Relaxed point defects in NbN (P-6m2)

Each is one defect in a periodic cell, named by the atoms that it adds and removes. Nearby atoms may have rearranged, and its site needn't be the most stable one. Unless it was free, the lattice is the bulk crystal's, which may come from another functional.

One interstitial H atom (HN16Nb16), relaxed in r2SCAN with the lattice free:
33
Lattice="-4.4436 2.5655 5.7514 4.4436 -2.5655 5.7514 7.409 2.5707 0" pbc="T T T"
N 2.951 1.723 1.415
N 5.89 1.736 1.429
Nb -0.014 0.008 2.851
Nb 2.948 0.01 2.852
Nb 4.43 2.579 2.855
N 4.429 -0.844 4.295
N -2.957 1.732 4.279
N -0.015 1.72 4.295
N 2.948 1.698 4.279
N 5.917 1.72 4.292
N 8.875 1.722 4.289
Nb 4.427 -2.496 5.728
Nb 2.946 0.012 5.728
Nb 5.919 0.01 5.728
Nb 8.87 0.015 5.728
Nb 1.415 2.548 5.728
Nb 4.484 2.548 5.728
Nb -1.498 2.577 5.728
Nb 7.399 2.574 5.728
H 2.949 3.434 5.728
N 4.429 -0.844 7.161
N -2.957 1.732 7.177
N -0.015 1.72 7.161
N 2.948 1.698 7.177
N 5.917 1.72 7.164
N 8.875 1.722 7.167
Nb -0.014 0.008 8.605
Nb 2.948 0.01 8.604
Nb 5.912 0.011 8.605
Nb 1.469 2.576 8.602
Nb 4.43 2.579 8.601
N 2.951 1.723 10.041
N 5.89 1.736 10.027

One interstitial B atom (BN36Nb36), relaxed in r2SCAN with the lattice free:
73
Lattice="-4.4354 -7.6824 0 8.8708 0 0 0 0 11.5608" pbc="T T T"
Nb -1.465 -7.678 0.015
Nb 1.486 -7.678 0.015
Nb -2.943 -5.121 0.005
Nb 0.011 -5.123 0.016
Nb 2.965 -5.121 0.005
Nb 4.446 -2.555 0.005
Nb 4.446 -7.618 0.065
Nb 1.542 -2.589 0.065
Nb 7.35 -2.589 0.065
N -1.461 -5.977 1.445
N 1.482 -5.977 1.445
N 4.446 -0.843 1.445
N 4.446 -5.962 1.457
N 0.011 -3.419 1.466
N 2.977 -3.417 1.457
N 5.915 -3.417 1.457
N 1.496 -0.847 1.466
N 7.397 -0.847 1.466
Nb -4.425 -7.679 2.907
Nb -1.467 -7.679 2.898
Nb 1.488 -7.679 2.898
Nb -2.945 -5.12 2.899
Nb 0.011 -5.12 2.898
Nb 2.967 -5.12 2.899
Nb -1.469 -2.559 2.907
Nb 1.49 -2.559 2.907
Nb 4.446 -2.557 2.899
N -1.467 -5.973 4.338
N 1.489 -5.973 4.338
N 4.446 -5.971 4.338
N 0.011 -3.415 4.338
N 2.969 -3.413 4.338
N 5.923 -3.413 4.338
N 4.446 -0.85 4.338
N 1.492 -0.849 4.338
N 7.4 -0.849 4.338
Nb -4.425 -7.679 5.768
Nb -1.467 -7.679 5.778
Nb 1.488 -7.679 5.778
Nb -2.945 -5.12 5.777
Nb 0.011 -5.12 5.778
Nb 2.967 -5.12 5.777
Nb -1.469 -2.559 5.768
Nb 1.49 -2.559 5.768
Nb 4.446 -2.557 5.777
N -1.461 -5.977 7.23
N 1.482 -5.977 7.23
N 4.446 -5.962 7.218
N 0.011 -3.419 7.209
N 2.977 -3.417 7.218
N 5.915 -3.417 7.218
N 1.496 -0.847 7.209
N 4.446 -0.843 7.23
N 7.397 -0.847 7.209
Nb 4.446 -7.618 8.61
Nb 1.542 -2.589 8.61
Nb 7.35 -2.589 8.61
Nb -1.465 -7.678 8.66
Nb 1.486 -7.678 8.66
Nb -2.943 -5.121 8.671
Nb 0.011 -5.123 8.66
Nb 2.965 -5.121 8.671
Nb 4.446 -2.555 8.671
N -1.461 -5.976 10.118
N 1.482 -5.976 10.118
N 4.446 -5.978 10.118
N 2.963 -3.409 10.118
N 5.929 -3.409 10.118
N 0.011 -3.311 10.118
B 0.011 -1.705 10.118
N 1.402 -0.901 10.118
N 7.491 -0.901 10.118
N 4.446 -0.843 10.118
